Relaxed structures: amorphous Ta58Si26N10W6

A learned potential made each cell by melting and quenching, and DFT then relaxed it at 0 K.

A cell of the glass, with its volume free (10 N, 26 Si, 58 Ta and 6 W atoms), relaxed in r2SCAN:
100
Lattice="11.6126 0 0 0 11.6126 0 0 0 11.6126" pbc="T T T"
Ta 9.452 8.81 0.142
Ta 0.59 3.517 0.181
Ta 3.68 5.231 0.347
Ta 7.928 6.48 0.603
Ta 3.381 8.305 0.668
Si 0.516 8.735 0.709
Ta 10.818 6.081 0.794
Ta 6.525 9.197 0.831
Ta 3.879 11.145 0.941
Si 8.497 11.106 0.916
Si 9.532 3.695 1.027
Si 7.083 4.098 1.005
Ta 5.283 2.299 1.329
Ta 1.627 1.156 1.563
Ta 10.346 1.282 1.56
Si 5.465 6.961 1.604
Si 1.512 5.525 1.873
N 0.218 11.56 2.388
Ta 6.328 0.07 2.645
Si 9.145 7.735 2.552
Ta 10.395 10.053 2.58
Ta 1.74 10.092 2.701
Ta 2.915 3.533 2.804
Ta 7.916 2.551 2.9
Ta 11.312 3.691 2.965
Ta 3.511 6.74 3.128
Ta 0.253 7.433 3.062
Ta 4.648 9.32 3.113
Ta 5.735 4.703 3.154
Ta 8.958 5.204 3.278
Si 8.879 0.231 3.539
Ta 3.475 0.834 3.779
Ta 6.855 7.131 3.789
Si 5.581 2.147 4.041
N 3.861 4.905 4.243
Ta 7.495 9.732 4.243
Ta 11.464 0.794 4.377
Si 2.555 8.589 4.792
Si 0.084 9.627 4.802
Si 9.495 2.832 4.952
Si 1.087 3.139 4.961
Ta 1.944 5.823 4.97
N 0.139 6.871 5.133
Ta 9.837 7.776 5.066
Si 5.388 11.029 5.065
Si 5.394 8.558 5.541
Ta 10.917 5.086 5.621
Ta 7.651 0.822 5.727
Ta 3.581 3.308 5.67
Ta 1.992 11.099 5.746
Ta 6.746 3.434 5.832
Si 8.217 5.636 5.766
Ta 5.247 5.818 5.832
N 2.934 1.318 5.856
Si 9.069 10.096 6.168
N 0.148 0.309 6.499
Ta 7.588 7.907 6.715
W 4.771 1.064 6.805
Ta 0.776 8.009 6.912
Si 3.082 6.942 6.951
Si 1.63 4.499 7.061
Ta 3.484 9.521 7.282
Ta 9.909 0.685 7.414
Ta 1.184 1.958 7.38
Ta 9.181 3.589 7.427
Ta 6.417 10.4 7.473
Ta 9.699 6.388 7.823
N 7.811 0.305 7.867
Si 5.107 3.362 7.898
N 10.902 2.537 8.029
W 5.236 7.744 7.991
Ta 6.971 5.376 8.201
Ta 0.628 10.692 8.23
Si 3.056 0.05 8.45
W 7.256 2.149 8.54
Ta 9.858 9.213 8.494
Si 4.376 5.499 8.71
Ta 11.502 4.445 8.957
N 10.218 11.301 9.201
Ta 2.669 3.805 9.388
Ta 2.8 7.412 9.463
Ta 7.585 8.197 9.585
Ta 4.883 1.259 9.806
Ta 8.089 11.119 9.846
W 0.262 7.966 9.922
Ta 10.25 1.932 9.995
W 5.06 9.672 10.024
Ta 1.671 1.231 10.222
Si 9.756 6.787 10.228
Ta 8.713 4.407 10.256
N 7.094 5.712 10.319
W 5.657 3.832 10.421
Ta 2.263 10.122 10.493
Ta 5.475 6.892 10.661
Si 1.369 5.796 10.826
Ta 11.126 10.891 10.984
N 0.031 1.34 11.522
Ta 7.805 1.896 11.458
Si 3.248 2.676 11.594
Si 6.141 11.573 11.6

A cell of the glass, with its volume free (10 N, 26 Si, 58 Ta and 6 W atoms), relaxed in r2SCAN:
100
Lattice="11.6747 0 0 0 11.6747 0 0 0 11.6747" pbc="T T T"
Si 0.447 2.829 0.048
Ta 5.064 3.789 0.38
N 6.883 4.813 0.431
Ta 8.669 6.028 0.517
Ta 0.966 0.22 0.573
Si 10.23 10.401 0.59
Si 9.76 3.542 0.842
Ta 4.264 10.965 0.976
Ta 3.618 6.671 1.091
Si 11.019 6.763 1.182
N 2.176 10.358 1.258
Ta 1.009 5.01 1.665
Ta 6.19 8.435 1.743
Ta 1.066 8.623 1.814
W 7.787 2.014 1.892
Ta 2.245 2.419 1.874
Ta 9.183 8.421 1.992
Si 6.73 11.248 2.193
Ta 6.384 5.455 2.349
Ta 4.913 1.541 2.515
N 8.432 6.118 2.535
N 0.926 0.756 2.636
Ta 10.962 1.977 2.564
Si 3.631 8.612 2.659
W 9.148 11.457 2.693
W 3.626 4.628 2.806
Ta 9.269 4.303 3.241
Ta 2.275 11.105 3.327
Ta 4.926 10.423 3.677
Ta 11.121 6.843 3.752
Ta 2.233 6.774 3.925
Si 3.212 2.692 4.241
Ta 4.993 7.012 4.189
W 7.287 9.49 4.247
Si 8.723 2.027 4.302
Ta 5.947 3.426 4.288
Ta 0.65 4.087 4.283
Ta 8.002 6.873 4.337
Si 0.784 9.101 4.39
Ta 9.848 9.348 4.437
N 0.146 2.101 4.596
Ta 11.442 0.059 4.675
Ta 6.874 0.437 4.682
N 3.512 10.67 5.098
Si 10.044 5.225 5.516
Ta 4.214 0.965 5.66
Ta 3.139 4.832 5.793
Ta 6.392 5.361 6.143
Ta 1.557 1.633 6.187
Ta 10.502 2.613 6.164
Si 6.419 7.947 6.219
Ta 0.559 6.894 6.305
Ta 5.06 10.049 6.408
W 2.017 10.323 6.38
Si 11.227 9.564 6.563
Si 5.083 3.223 6.729
Ta 9.427 7.518 6.665
Ta 7.66 2.582 6.824
Si 0.841 4.064 6.893
Ta 3.775 7.416 6.862
Ta 8.102 10.201 6.874
Si 6.208 0.45 7.322
Ta 11.069 0.131 7.802
Ta 10.13 4.768 8.027
N 9.13 11.336 8.084
Ta 2.989 2.895 8.216
Si 4.162 5.11 8.162
N 8.417 8.625 8.189
Si 7.478 4.625 8.408
Si 5.956 6.545 8.404
Si 3.593 9.509 8.488
Ta 1.589 5.634 8.626
Ta 1.086 8.808 8.587
Ta 2.229 0.094 8.682
Si 9.594 2.399 8.775
Si 11.059 6.978 8.817
Ta 6.395 8.955 8.923
Ta 0.453 2.538 9.102
N 3.882 1.283 9.19
Ta 5.62 2.558 9.249
Ta 7.761 0.702 9.319
Ta 8.566 6.839 9.367
Ta 9.366 9.903 9.587
Ta 3.674 7.148 9.775
Ta 5.032 11.323 9.777
Si 0.094 10.818 10.102
Ta 7.823 3.571 10.708
Ta 11.055 5.138 10.743
Ta 2.485 4.429 10.944
Ta 2.316 9.555 10.933
Ta 6.107 6.5 11.041
W 10.965 8.279 10.974
Ta 3.28 1.696 11.122
N 4.245 5.503 11.126
Si 1.416 6.938 11.202
Si 5.032 9 11.159
Ta 9.945 1.158 11.286
Si 7.929 8.356 11.333
Si 6.066 1.346 11.628
Ta 7.592 10.82 11.565

A cell of the glass, with its volume free (10 N, 26 Si, 58 Ta and 6 W atoms), relaxed in r2SCAN:
100
Lattice="11.6145 0 0 0 11.6145 0 0 0 11.6145" pbc="T T T"
N 4.559 4.744 0.037
Ta 2.068 1.596 0.129
Si 1.128 5.967 0.246
Ta 5.806 8.327 0.23
Ta 10.72 4.398 0.367
Ta 3.219 10.51 0.562
Si 10.517 6.907 0.845
Si 7.313 1.345 0.945
Ta 6.122 3.554 0.94
Ta 7.927 6.072 1.016
Ta 2.694 4.181 1.359
Ta 5.05 5.991 1.639
Si 10.482 10.467 1.652
Si 2.68 6.968 1.833
Si 8.539 3.696 2.099
Si 5.28 10.357 2.109
N 1.863 2.315 2.152
Ta 7.864 10.711 2.154
Ta 0.986 9.018 2.378
Ta 0.975 0.358 2.545
Ta 9.587 1.283 2.59
Ta 3.883 1.268 2.662
Ta 11.486 3.298 2.726
Ta 6.697 8.033 2.823
Ta 9.628 8.296 2.762
Ta 0.543 6.09 2.867
Si 4.677 3.649 3.052
W 6.711 2.1 3.449
Ta 9.543 5.666 3.424
Si 3.01 10.668 3.508
Ta 6.736 5.108 3.687
Ta 3.949 8.329 3.663
Ta 3.453 5.601 4.016
Ta 2.13 3.093 4.221
Ta 10.26 10.6 4.226
Si 7.983 9.401 4.472
Si 8.1 0.325 4.568
Si 11.397 1.401 4.653
Ta 9.149 3.094 4.689
Ta 5.555 11.036 4.701
Ta 1.079 9.83 5.024
Si 0.044 4.984 5.104
Ta 4.574 2.527 5.444
Ta 6.18 7.804 5.486
Ta 2.421 0.624 5.648
W 1.371 7.255 5.578
Ta 10.31 7.748 5.59
Si 6.942 3.66 5.738
Si 5.295 5.332 5.944
Si 9.395 5.236 5.985
Si 3.734 7.162 5.993
N 10.77 9.761 6.116
Ta 3.381 9.612 6.512
Ta 2.296 4.937 6.585
Ta 7.003 1.295 6.684
Si 9.475 1.446 6.701
Ta 8.648 10.268 6.748
Ta 11.52 3.027 6.862
Ta 11.418 11.595 6.953
Si 5.878 9.801 7.191
N 1.309 1.284 7.477
Ta 7.779 6.464 7.546
Ta 4.699 0.588 7.734
Ta 11.23 5.981 7.722
Ta 2.802 2.606 7.826
W 5.562 3.724 7.891
Ta 8.403 3.755 7.941
Ta 0.413 9.072 7.861
W 5.164 6.989 8.009
Ta 2.403 7.272 8.31
Si 9.676 8.087 8.415
N 2.494 9.331 8.439
Si 7.21 11.263 8.718
Si 3.689 5.065 8.761
Ta 2.261 11.328 8.799
N 0.154 10.973 9.018
Si 9.013 1.541 9.189
Si 10.526 3.868 9.345
Ta 7.235 8.595 9.276
Ta 0.225 1.603 9.44
Ta 4.399 9.432 9.418
Ta 9.737 10.563 9.377
Ta 1.323 4.574 9.675
N 2.07 2.529 9.813
Ta 6.508 1.925 9.871
Ta 9.114 6.091 10.049
Ta 6.316 5.251 10.121
W 0.023 7.445 10.132
Ta 4.012 3.173 10.45
Si 4.33 0.458 10.479
Ta 3.555 6.526 10.897
W 8.474 3.345 11.018
N 7.573 7.356 10.962
Ta 6.621 10.848 11.144
N 3.715 8.648 11.237
Ta 0.441 10.539 11.16
N 0.127 1.006 11.393
Si 1.846 8.43 11.519
Ta 9.741 0.683 11.577
Ta 9.029 8.907 11.611

A cell of the glass, with its volume free (10 N, 26 Si, 58 Ta and 6 W atoms), relaxed in r2SCAN:
100
Lattice="11.6164 0 0 0 11.6164 0 0 0 11.6164" pbc="T T T"
Ta 10.745 7.961 0.127
Ta 9.46 10.696 0.071
Si 10.886 2.93 0.189
Ta 3.546 0.373 0.392
Ta 6.923 1.054 0.479
Si 3.536 9.367 0.452
Si 6.602 5.513 0.564
Ta 7.89 7.903 0.78
Ta 2.87 4.943 0.867
N 9.43 9.166 1.539
N 5.506 11.461 1.452
Ta 0.812 0.948 1.614
Ta 4.818 7.342 1.612
W 9.488 5.132 1.691
Si 3.034 2.519 1.837
Si 1.133 8.509 1.869
Ta 9.668 1.575 2.008
Ta 7.23 3.426 2.163
Ta 0.61 3.665 2.284
Si 5.008 4.767 2.341
Si 0.13 6.244 2.256
N 7.565 1.298 2.466
Ta 10.962 10.363 2.549
Ta 7.981 10.777 2.548
Ta 4.742 10.131 2.769
Ta 5.261 1.4 2.901
Ta 7.41 6.087 3.024
Si 6.74 8.568 2.993
Ta 9.679 7.913 3.185
W 2.037 10.605 3.231
Ta 2.693 5.677 3.522
Si 3.054 8.321 3.479
Si 10.025 3.54 3.859
Ta 0.024 1.303 4.422
Ta 5.092 7.033 4.358
Ta 0.639 7.708 4.41
Ta 7.851 1.925 4.481
Ta 2.698 2.212 4.506
Si 4.007 0.008 4.685
Ta 5.197 4.146 4.81
N 2.938 4.22 4.91
Ta 6.486 11.088 5.003
Ta 9.354 11.066 4.975
Si 0.36 10.321 5.092
Ta 0.655 4.322 5.163
Ta 9.7 5.878 5.254
Si 7.125 5.743 5.444
Ta 7.433 8.395 5.446
Si 2.841 7.071 5.843
Ta 4.106 9.317 5.95
Ta 5.177 1.929 6.267
Ta 10.286 8.55 6.268
Ta 9.926 2.358 6.355
N 6.081 9.75 6.465
Ta 2.353 0.051 6.564
N 3.004 2.156 6.837
Si 0.403 6.564 6.76
Ta 3.13 4.381 6.945
Si 7.806 0.851 6.964
Ta 5.299 6.34 7.142
W 1.422 8.979 7.107
Ta 7.97 4.112 7.176
Si 10.685 4.566 7.189
Ta 11.057 11.455 7.235
Ta 0.986 2.482 7.518
Si 8 6.984 7.499
Si 8.708 10.04 7.473
Ta 5.502 11.384 7.694
Si 5.449 3.891 8.011
N 10.778 1.658 8.211
Ta 6.119 8.744 8.217
W 3.065 7.35 8.357
W 1.171 5.012 8.648
Ta 10.126 6.467 8.737
Ta 3.739 2.049 8.83
Si 1.366 10.746 8.853
Ta 7.011 2.229 9.158
Ta 10.121 3.351 9.343
Si 0.733 7.682 9.29
Ta 10.659 9.595 9.296
Ta 3.716 9.941 9.415
Ta 7.027 5.442 9.544
Ta 7.743 11.146 9.511
Ta 3.869 5.058 9.785
W 8.291 8.402 9.798
Si 5.293 0.493 10.122
Ta 11.361 0.779 10.051
Ta 5.236 7.499 10.467
N 1.906 4.926 10.566
Si 9.051 1.485 10.798
Ta 1.828 2.734 10.933
Si 9.115 5.994 10.992
Ta 0.001 5.295 11.244
N 1.497 0.649 11.276
Si 7.873 3.582 11.291
Ta 2.24 7.402 11.266
Ta 5.039 3.009 11.516
N 3.994 6.322 11.524
Ta 1.12 10.203 11.46
Ta 6.084 9.988 11.589

A cell of the glass, with its volume free (10 N, 26 Si, 58 Ta and 6 W atoms), relaxed in r2SCAN:
100
Lattice="11.604 0 0 0 11.604 0 0 0 11.604" pbc="T T T"
Ta 2.942 4.918 0.09
Ta 1.951 0.606 0.342
Ta 6.925 0.687 0.353
Ta 9.701 6.985 0.36
Si 9.47 0.05 0.491
Ta 11.032 9.661 0.633
Ta 5.075 7.904 0.729
Ta 7.674 9.403 0.702
Si 2.604 7.079 1.085
Ta 4.606 2.558 1.17
Si 0.367 5.615 1.161
Ta 4.559 10.852 1.433
Ta 0.938 3.198 1.666
Si 7.439 6.668 1.779
Ta 9.283 2.209 2.035
N 6.54 10.919 2.127
Ta 7.185 3.956 2.227
W 11.395 0.516 2.274
Si 1.86 10.369 2.312
Ta 0.549 7.857 2.357
Ta 5.103 5.863 2.619
Si 3.142 4.147 2.656
Ta 9.854 5.184 2.742
Ta 8.578 10.883 2.844
Ta 9.248 8.118 2.971
Ta 2.792 1.273 3.134
Ta 3.442 8.367 3.086
Ta 6.413 8.806 3.087
Ta 6.48 1.275 3.338
Si 11.058 9.897 3.306
Ta 0.897 5.423 3.759
Ta 11.358 2.592 4.2
Ta 5.154 3.544 4.297
N 4.878 9.501 4.271
Ta 7.54 6.205 4.402
Si 0.686 0.062 4.586
Si 2.411 3.287 4.76
W 8.36 3.46 4.815
N 5.515 5.654 4.752
Ta 3.431 5.705 5.024
Ta 3.23 10.539 4.994
Ta 8.626 0.668 5.059
Si 4.449 1.22 5.182
Ta 10.832 7.558 5.153
Si 1.92 7.869 5.224
Si 10.421 5.024 5.35
N 9.881 2.231 5.501
Ta 5.214 7.785 5.545
Si 10.165 10.248 5.545
Ta 6.071 10.734 5.549
Ta 8.021 8.718 5.937
Ta 6.534 1.974 6.437
Ta 1.893 1.385 6.472
N 7.036 6.932 6.472
Ta 1.15 4.521 6.552
Ta 6.254 4.917 6.68
Ta 10.82 0.988 6.761
Ta 0.967 9.898 6.758
Ta 3.875 3.332 7.055
N 2.757 10.97 7.054
Ta 8.977 6.206 7.196
N 0.406 2.681 7.417
W 3.198 6.753 7.445
Si 10.183 8.711 7.374
Si 8.319 3.502 7.612
Ta 4.058 9.306 7.655
Ta 4.539 0.547 7.798
Ta 8.839 10.999 7.782
Ta 0.349 6.918 7.857
Si 6.546 9.82 7.946
N 2.717 1.731 8.329
Ta 10.798 3.947 8.537
Ta 6.16 7.278 8.453
N 10.497 0.339 8.785
Si 6.797 0.479 9.022
W 4.596 5.091 9.031
Si 1.918 8.623 8.978
Ta 0.603 1.461 9.198
Si 1.972 5.245 9.153
Ta 2.503 11.149 9.228
Ta 6.145 2.86 9.262
Ta 8.709 8.435 9.367
Ta 11.421 10.136 9.377
Ta 7.849 5.12 9.619
Si 10.169 6.207 9.589
Ta 9.088 1.769 9.688
Ta 3.252 2.819 9.978
W 3.648 7.29 10.194
Ta 5.316 9.95 10.312
Si 8.205 10.727 10.289
Si 4.696 0.897 10.713
Si 0.882 3.635 10.652
Ta 0.665 7.168 10.744
Si 7.124 7.293 10.945
N 3.524 10.94 11.105
Si 7.646 3.193 11.445
Ta 5.77 5.154 11.43
Ta 10.105 4.215 11.471
Si 11.128 1.709 11.598
W 2.325 9.302 11.577

A cell of the glass, with its volume free (10 N, 26 Si, 58 Ta and 6 W atoms), relaxed in r2SCAN:
100
Lattice="11.6192 0 0 0 11.6192 0 0 0 11.6192" pbc="T T T"
Ta 9.899 8.882 0.022
N 11.233 7.186 0.138
Si 8.372 3.534 0.179
Ta 9.654 5.846 0.269
W 7.502 7.209 0.358
Ta 6.076 4.715 0.626
W 10.014 0.526 0.734
Ta 0.61 10.465 0.908
Ta 3.106 9.208 0.984
Ta 2.858 0.352 1.455
Ta 10.612 3.18 1.459
Si 2.386 6.717 1.503
Si 4.849 2.335 1.709
Ta 5.133 7.402 1.677
N 6.754 8.819 1.778
Ta 7.901 10.743 1.784
Ta 2.02 3.019 1.893
Ta 5.3 11.306 1.916
Ta 0.142 7.894 2.131
Ta 7.559 2.111 2.238
Si 0.403 1.025 2.276
Si 10.258 10.138 2.442
Ta 8.64 8.03 2.53
Ta 3.869 4.88 2.613
Ta 8.321 5.279 2.726
Ta 0.312 5.268 3.046
Si 6.144 3.977 3.1
Si 1.56 9.794 3.276
Ta 9.669 0.957 3.643
Ta 3.138 7.666 3.803
Si 6.994 0.156 3.892
Ta 6.175 9.073 3.871
Ta 3.501 1.747 4.045
Si 9.638 3.661 4.123
W 0.244 2.619 4.163
Si 2.188 4.054 4.275
Si 10.128 6.717 4.285
W 5.756 6.051 4.382
Ta 3.818 10.448 4.37
Ta 9.101 9.861 4.676
Si 7.787 7.439 5.037
Ta 7.207 2.714 5.066
Si 4.597 3.793 5.136
Ta 0.255 11.404 5.11
Ta 0.604 7.977 5.298
N 5.377 9.801 5.696
Si 8.141 0.378 5.906
Ta 2.976 5.725 5.972
Ta 11.324 5.029 6.13
Ta 8.452 5.102 6.138
N 11.044 9.751 6.087
Si 2.53 0.236 6.208
Ta 10.039 2.253 6.446
Ta 1.748 2.695 6.35
Ta 5.188 7.719 6.449
N 6.766 1.363 6.654
Ta 4.731 1.692 6.724
Ta 9.782 7.998 6.701
Si 2.744 8.291 6.716
Ta 7.245 9.527 6.73
Ta 5.806 5.004 7.128
N 11.509 6.856 7.102
N 1.525 4.609 7.324
Ta 4.377 10.573 7.311
Ta 9.823 11.033 7.609
Si 0.271 0.995 7.732
Si 7.547 6.958 7.752
Ta 1.197 10.038 7.773
Ta 7.402 2.829 8.046
N 8.839 1.307 8.105
Si 9.662 4.119 8.166
Si 3.963 6.406 8.347
Ta 1.419 6.494 8.443
Ta 7.026 0.116 8.536
Ta 3.269 3.918 8.456
Ta 2.622 0.96 8.81
Ta 0.41 3.561 8.887
Ta 10.232 6.378 8.87
Si 10.841 8.868 9.04
Si 5.846 9.472 8.974
Si 5.118 1.889 9.244
Ta 8.332 8.904 9.307
Ta 3.505 8.702 9.386
N 2.119 2.705 9.821
Si 5.488 4.366 9.753
W 7.892 5.142 9.752
Ta 9.715 2.098 9.896
Ta 5.884 7.045 9.922
Ta 11.288 11.156 9.952
Si 2.157 10.709 10.532
Ta 4.609 11.368 10.604
Ta 1.032 8.261 10.695
Si 8.537 11.08 10.682
N 11.362 3.472 10.925
Ta 3.431 5.959 10.918
Ta 3.684 3.01 11.131
Ta 6.883 1.419 11.188
Ta 0.885 1.764 11.267
W 6.484 9.613 11.374
Ta 0.691 5.332 11.498
